Relaxed surfaces of V5O6 (C2/m)

Miller indices refer to the conventional cell with roughly a = 5.2 Å, b = 8.9 Å, c = 5.2 Å, beta = 109.5°. A slab's termination, or an adsorbate's site, needn't be the most stable one. Unless it was free, the lattice is the bulk crystal's, which may come from another functional.

A (10-1) slab (60 O and 50 V atoms), relaxed in r2SCAN:
110
Lattice="10.6486 0 0 -4.041 10.0063 0 0 0 22.8558" pbc="T T F"
O 0.897 1.316 7.022
O 4.201 6.319 7.022
O 2.426 3.658 7.192
O 5.73 8.661 7.192
O 7.547 0.424 7.312
V 2.92 1.561 7.337
O 4.894 2.289 7.347
O 9.033 2.721 7.319
O 6.385 4.538 7.3
O 0.202 5.427 7.312
V 6.224 6.564 7.337
O -2.451 7.292 7.347
O 1.688 7.725 7.319
O -0.959 9.541 7.3
V 9.579 0.76 7.422
V 6.955 2.433 7.378
V 0.315 3.316 7.37
V 4.409 4.319 7.392
V 2.235 5.763 7.422
V -0.389 7.436 7.378
V 3.619 8.319 7.37
V -2.935 9.323 7.392
V 7.225 0.495 9.323
O 3.05 1.728 9.345
V 5.088 2.027 9.348
V 2.493 3.788 9.293
V -0.12 5.498 9.323
O 6.354 6.731 9.345
V -2.257 7.03 9.348
V 5.796 8.791 9.293
O 9.27 0.831 9.425
O 7.071 2.591 9.354
V 9.099 2.94 9.357
O 0.447 3.477 9.357
O 4.538 4.031 9.361
V 6.517 4.613 9.359
O 8.528 4.952 9.378
O 1.925 5.834 9.425
O -0.274 7.594 9.354
V 1.755 7.943 9.357
O 3.751 8.48 9.357
O -2.807 9.035 9.361
V -0.828 9.616 9.359
O 1.183 9.955 9.378
O 2.589 3.821 11.338
O 5.893 8.824 11.338
V 5.324 0 11.428
O 7.355 0.279 11.415
V 2.733 1.733 11.411
O 4.796 2.06 11.421
O 9.156 2.943 11.434
V 0.571 3.27 11.445
V 4.61 4.183 11.405
O 6.597 4.724 11.441
V -2.02 5.003 11.428
O 0.01 5.283 11.415
V 6.037 6.736 11.411
O -2.549 7.063 11.421
O 1.811 7.947 11.434
V 3.875 8.273 11.445
V -2.735 9.186 11.405
O -0.748 9.727 11.441
V 9.343 0.82 11.451
O 0.714 1.182 11.518
V 1.998 5.823 11.451
O 4.018 6.186 11.518
O 4.682 4.172 13.43
O -2.662 9.175 13.43
O 5.425 0.051 13.478
V 7.435 0.39 13.497
O 9.414 0.972 13.495
O 2.857 1.526 13.499
V 4.853 2.063 13.498
O 6.881 2.412 13.502
V 8.864 2.976 13.508
O 0.253 3.275 13.511
V 6.727 4.508 13.533
O -1.92 5.054 13.478
V 0.09 5.394 13.497
O 2.069 5.975 13.495
O 6.161 6.53 13.499
V -2.492 7.066 13.498
O -0.464 7.416 13.502
V 1.519 7.979 13.508
O 3.557 8.278 13.511
V -0.617 9.511 13.533
V 0.811 1.215 13.563
V 4.115 6.218 13.563
V 4.373 4.243 15.434
V -2.972 9.246 15.434
V 9.543 0.684 15.464
V 2.989 1.687 15.486
O 4.919 2.282 15.537
V 6.997 2.57 15.478
O 9.059 2.715 15.509
V 0.384 3.442 15.519
O 6.406 4.579 15.544
V 2.198 5.687 15.464
V 6.293 6.69 15.486
O -2.425 7.285 15.537
V -0.348 7.574 15.478
O 1.714 7.718 15.509
V 3.687 8.445 15.519
O -0.939 9.583 15.544
O 7.567 0.465 15.555
O 0.222 5.468 15.555
O 0.878 1.345 15.663
O 4.182 6.348 15.663
O 2.407 3.687 15.834
O 5.71 8.69 15.834

A (131) slab (60 O and 50 V atoms), relaxed in r2SCAN:
110
Lattice="8.8892 0 0 -2.6228 11.8159 0 0 0 23.2258" pbc="T T F"
O 2.274 2.148 7.145
O 5.407 8.056 7.145
O 5.191 5.123 7.321
O -0.565 11.031 7.321
V 6.692 0.795 7.378
O 5.081 2.054 7.392
V 0.794 3.597 7.406
V 0.936 6.703 7.378
O -0.675 7.962 7.392
V 3.927 9.505 7.406
O 8.264 2.124 7.53
O 2.363 5.112 7.509
O -0.501 5.25 7.472
O 2.508 8.032 7.53
O 5.497 11.02 7.509
O 2.632 11.158 7.472
V 3.592 0.603 7.569
V 0.863 0.761 7.59
V 3.786 3.574 7.565
V 6.725 6.511 7.569
V 3.996 6.669 7.59
V -1.97 9.482 7.565
O 6.658 0.721 9.394
V 5.234 2.195 9.428
O 0.785 3.626 9.421
V 5.392 5.19 9.364
O 0.902 6.629 9.394
V -0.522 8.103 9.428
O 3.919 9.534 9.421
V -0.364 11.098 9.364
O 0.649 0.587 9.529
V -0.598 5.117 9.481
O 3.782 6.495 9.529
V 2.535 11.025 9.481
O 3.77 0.709 9.594
V 8.185 2.171 9.6
O 3.883 3.757 9.55
V 2.262 5.081 9.639
O 6.903 6.617 9.594
V 2.429 8.079 9.6
O -1.873 9.665 9.55
V 5.395 10.989 9.639
O 6.754 3.654 9.654
O 0.998 9.562 9.654
O 5.316 5.169 11.447
O -0.44 11.077 11.447
O 5.194 2.192 11.502
V 0.917 3.726 11.489
O -0.562 8.1 11.502
V 4.05 9.634 11.489
V 0.756 0.747 11.57
V 3.805 3.679 11.613
O -0.684 5.053 11.563
V 3.889 6.655 11.57
V -1.951 9.587 11.613
O 2.45 10.961 11.563
V 3.722 0.704 11.655
O 8.295 2.306 11.663
V 6.694 3.633 11.737
O 2.417 5.167 11.724
V 6.855 6.612 11.655
O 2.538 8.214 11.663
V 0.938 9.541 11.737
O 5.55 11.075 11.724
O 2.295 2.19 11.778
O 5.428 8.098 11.778
O 0.708 0.742 13.632
V 5.349 2.278 13.587
O 0.857 3.705 13.572
V -0.574 5.188 13.626
O 3.841 6.65 13.632
V -0.407 8.186 13.587
O 3.99 9.613 13.572
V 2.559 11.096 13.626
O 3.828 0.864 13.697
V 8.209 2.242 13.745
O 3.728 3.602 13.676
O 6.962 6.771 13.697
V 2.453 8.15 13.745
O -2.028 9.51 13.676
O 6.709 0.73 13.832
O 6.825 3.733 13.805
V 2.377 5.164 13.798
O 0.953 6.638 13.832
O 1.069 9.641 13.805
V 5.51 11.072 13.798
V 2.219 2.169 13.861
V 5.352 8.077 13.861
V 3.615 0.69 15.636
V 6.748 6.598 15.636
V 0.885 0.848 15.657
O 5.248 2.247 15.717
V 3.824 3.785 15.661
O -0.653 5.235 15.696
V 4.019 6.756 15.657
O -0.509 8.155 15.717
V -1.932 9.693 15.661
O 2.48 11.143 15.696
V 6.675 0.656 15.848
O 8.112 2.109 15.754
V 6.817 3.762 15.819
O 2.53 5.305 15.834
V 0.919 6.564 15.848
O 2.356 8.017 15.754
V 1.061 9.67 15.819
O 5.663 11.213 15.834
O 2.42 2.236 15.905
O 5.553 8.144 15.905
O 5.337 5.211 16.081
O -0.419 11.119 16.081

A (021) slab (48 O and 40 V atoms), relaxed in r2SCAN:
88
Lattice="7.7566 0 0 -2.4209 8.6777 0 0 0 27.1174" pbc="T T F"
O 1.375 3.884 7.431
O 4.043 8.223 7.431
O 3.471 0.603 7.793
O 6.139 4.942 7.793
V 2.39 2.29 7.911
V 5.058 6.629 7.911
V -0.319 3.352 8.241
V 2.348 7.691 8.241
O 0.727 1.417 8.27
O 3.394 5.756 8.27
V 4.586 4.063 8.677
V -0.503 8.402 8.677
O 5.812 2.342 9.022
O 0.723 6.68 9.022
V 6.904 0.523 9.06
V 1.816 4.862 9.06
V 4.056 1.407 9.631
O 2.961 3.18 9.596
V -1.033 5.746 9.631
O 5.629 7.519 9.596
O 0.133 4.074 10.053
O 2.801 8.413 10.053
O 2.538 0.264 10.537
O 5.206 4.603 10.537
O -0.304 1.148 11.007
V 6.367 2.924 10.961
O 2.364 5.487 11.007
V 1.278 7.263 10.961
V 3.538 3.814 11.456
V -1.551 8.153 11.456
O 4.604 1.986 11.554
O -0.484 6.325 11.554
V 5.843 0.308 11.935
V 0.754 4.647 11.935
O 1.924 2.902 12.342
O 4.591 7.241 12.342
V 2.989 1.058 12.407
V 5.657 5.397 12.407
O -0.863 3.758 12.818
O 1.805 8.097 12.818
V 0.161 1.939 12.863
V 2.829 6.278 12.863
O 1.307 0.244 13.3
O 3.974 4.583 13.3
O 6.435 0.836 13.817
O 1.346 5.175 13.817
O 3.515 1.662 14.299
V 2.491 3.48 14.254
O -1.574 6.001 14.299
V 5.159 7.819 14.254
V 4.752 0.023 14.71
V -0.337 4.362 14.71
O 0.729 2.517 14.776
O 3.397 6.856 14.776
V 1.898 0.773 15.183
V 4.566 5.111 15.183
O 5.805 3.433 15.564
O 0.716 7.772 15.564
V 6.871 1.605 15.661
V 1.782 5.944 15.661
O 2.957 4.271 16.11
O -2.132 8.61 16.11
V 4.042 2.496 16.156
V -1.047 6.834 16.156
O 5.203 0.817 16.58
O 0.115 5.156 16.58
O 2.519 1.346 17.064
O 5.187 5.685 17.064
O -0.309 2.24 17.521
V 6.354 4.013 17.486
O 2.359 6.579 17.521
V 1.265 8.352 17.486
V 0.837 0.558 18.057
O 4.597 3.078 18.095
V 3.505 4.897 18.057
O -0.491 7.417 18.095
V 5.823 1.357 18.44
V 0.735 5.695 18.44
O 1.926 4.003 18.847
O 4.594 8.342 18.847
V 2.972 2.068 18.876
V 5.64 6.407 18.876
V 0.263 3.13 19.206
V 2.93 7.469 19.206
O 4.27 0.477 19.325
O -0.818 4.816 19.325
O 1.277 1.535 19.686
O 3.945 5.874 19.686

A (110) slab (24 O and 20 V atoms), relaxed in r2SCAN:
44
Lattice="5.0921 0 0 0.8039 5.04 0 0 0 30.9003" pbc="T T F"
O 3.989 4.423 7.366
V 0.533 3.276 7.662
O 2.139 2.073 8.021
V 3.735 0.897 8.294
O 1.155 4.8 8.782
V 2.907 3.687 9.005
O 4.596 2.622 9.28
V 1.129 1.439 9.714
O 2.832 0.306 10.02
V 5.284 4.173 10.537
O 1.893 3.014 10.785
O 0.478 0.576 11.564
V 2.992 4.468 11.808
O 4.648 3.294 12.316
V 1.241 2.163 12.61
O 2.848 0.956 13.064
V 5.386 4.915 13.312
O 2.023 3.828 13.547
V 3.622 2.618 14.013
O 5.311 1.496 14.317
V 1.872 0.323 14.799
O 4.386 4.216 15.06
O 2.963 1.758 15.841
V 4.674 0.611 16.102
O 2.039 4.478 16.584
V 3.728 3.357 16.888
O 5.327 2.146 17.354
V 1.964 1.06 17.589
O 4.502 5.018 17.837
V 1.017 3.812 18.292
O 2.702 2.681 18.586
V 4.358 1.506 19.093
O 0.976 0.358 19.337
O 5.457 2.96 20.116
V 2.065 1.802 20.364
O 3.713 0.628 20.88
V 1.128 4.536 21.187
O 2.753 3.353 21.621
V 4.441 2.287 21.895
O 1.102 1.175 22.119
V 2.81 0.037 22.607
O 5.208 3.901 22.879
V 1.724 2.699 23.24
O 3.361 1.55 23.533
